Relaxed surfaces of Cu3Cl2S (Imm2)

Miller indices refer to the conventional cell with roughly a = 3.6 Å, b = 11.4 Å, c = 5.5 Å. A slab's termination, or an adsorbate's site, needn't be the most stable one. Unless it was free, the lattice is the bulk crystal's, which may come from another functional.

A (010) slab (6 Cl, 9 Cu and 3 S atoms), relaxed in r2SCAN:
18
Lattice="3.6108 0 0 0 5.5063 0 0 0 29.3912" pbc="T T F"
Cl 0 1.353 6.907
Cu 1.805 2.417 7.793
Cu 0 5.294 8.56
S 1.805 4.149 9.04
Cu 1.805 2.707 10.659
Cl 0 1.311 10.992
Cl 1.805 4.043 12.783
Cu 0 0.031 12.957
S 0 1.333 14.696
Cu 1.805 2.589 14.696
Cu 0 0.031 16.434
Cl 1.805 4.043 16.608
Cl 0 1.311 18.399
Cu 1.805 2.707 18.732
S 1.805 4.149 20.351
Cu 0 5.294 20.831
Cu 1.805 2.417 21.598
Cl 0 1.353 22.484

A (011) slab (6 Cl, 9 Cu and 3 S atoms), relaxed in r2SCAN with the first 6 atoms held:
18
Lattice="3.6108 0 0 1.8054 6.3245 0 0 0 27.578" pbc="T T F"
Cu 1.805 2.753 12.027
Cl 1.805 5.131 12.275
Cu 3.611 5.964 13.533
S 1.805 1.763 13.953
Cu 3.611 2.307 15.078
Cl 3.611 4.681 15.551
Cl 1.805 2.813 6.717
Cu 3.611 3.824 7.711
Cu 1.805 0.985 7.852
S 3.611 5.533 8.991
Cu 3.611 0.173 9.813
Cl 3.611 2.31 10.606
Cu 1.805 5.175 17.037
Cl 3.611 1.202 17.206
Cu 1.805 1.828 18.709
S 1.805 4 18.865
Cu 3.611 5.023 19.523
Cl 1.805 0.603 20.561
